Relaxed structures: R-3m KYS2(10-14) on R-3m KLuS2(10-14)

1 cell of KYS2(10-14) on 1 of KLuS2(10-14), with [1-210] along [1-210]; the film is strained by −0.9% and −2.4% in the plane and +0.8% along its normal. The learned potential PET-MAD placed the film on the substrate, for up to three pairs of terminations. DFT then relaxed up to 6 Å on each side of the interface, with the rest of the substrate held and the rest of the film rigid, and the same atoms of each slab alone.

The interface (14 K, 7 Lu, 28 S and 7 Y atoms), relaxed in r2SCAN+rVV10:
56
Lattice="3.9282 0 0 0 8.5538 0 0 0 51.84" pbc="T T F"
S 1.967 0.157 6.757
K 0.007 6.213 6.758
S 1.968 3.73 7.135
Lu 0.001 1.848 7.178
S 0.002 1.951 9.754
Lu 1.965 3.833 9.82
K 1.967 8.043 9.814
S 0.001 5.646 10.003
S 1.964 3.783 12.531
K 0 1.338 12.723
Lu 0 5.615 12.723
S 1.964 7.447 12.915
S 0 5.587 15.415
K 1.964 3.142 15.607
Lu 1.964 7.419 15.607
S 0 0.697 15.799
S 1.964 7.391 18.299
Lu 0 0.669 18.491
K 0 4.946 18.491
S 1.964 2.501 18.683
S 0.001 0.645 21.182
Lu 1.965 2.474 21.373
K 1.967 6.75 21.361
S 0.001 4.301 21.562
S 1.965 2.459 24.067
Lu 0 4.285 24.247
K 0.003 0.022 24.254
S 1.965 6.117 24.415
S 0.001 4.242 26.954
K 1.965 1.859 27.171
Y 1.966 6.122 27.162
S 0.002 8.012 27.356
S 1.967 6.103 29.93
K 0.004 3.714 30.112
Y 0.003 7.99 30.115
S 1.967 1.323 30.304
S 0.004 7.974 32.877
Y 1.967 1.304 33.067
K 1.968 5.582 33.068
S 0.003 3.191 33.261
S 1.968 1.281 35.838
Y 0.003 3.166 36.029
K 0.003 7.443 36.029
S 1.967 5.052 36.222
S 0.004 3.143 38.799
K 1.968 0.751 38.99
Y 1.967 5.027 38.99
S 0.003 6.914 39.184
S 1.969 5.015 41.773
S 1.967 0.241 42.041
K 0.006 2.656 41.964
Y 0.003 6.873 41.961
Y 1.968 0.345 44.693
S 0.006 6.976 44.721
S 0.005 2.096 45.091
K 1.973 4.535 45.096

The strained slab of R-3m KYS2(10-14) alone (7 K, 14 S and 7 Y atoms), relaxed in r2SCAN+rVV10:
28
Lattice="3.9282 0 0 0 8.5538 0 0 0 32" pbc="T T F"
K 1.972 1.802 6.931
S 0.006 4.249 6.934
Y 1.97 6.003 7.34
S 0.006 7.918 7.308
S 1.97 6.1 9.985
K 0.006 3.684 10.074
Y 0.005 8.02 10.074
S 1.97 1.322 10.253
S 0.006 7.975 12.849
Y 1.969 1.306 13.04
K 1.969 5.583 13.04
S 0.004 3.192 13.234
S 1.97 1.283 15.81
Y 0.005 3.167 16.001
K 0.005 7.444 16.001
S 1.968 5.054 16.195
S 0.006 3.144 18.772
K 1.969 0.752 18.962
Y 1.969 5.029 18.962
S 0.004 6.915 19.156
S 1.97 5.017 21.746
K 0.008 2.658 21.936
Y 0.005 6.875 21.934
S 1.969 0.243 22.014
Y 1.969 0.347 24.666
S 0.008 6.977 24.693
S 0.007 2.098 25.063
K 1.975 4.537 25.068
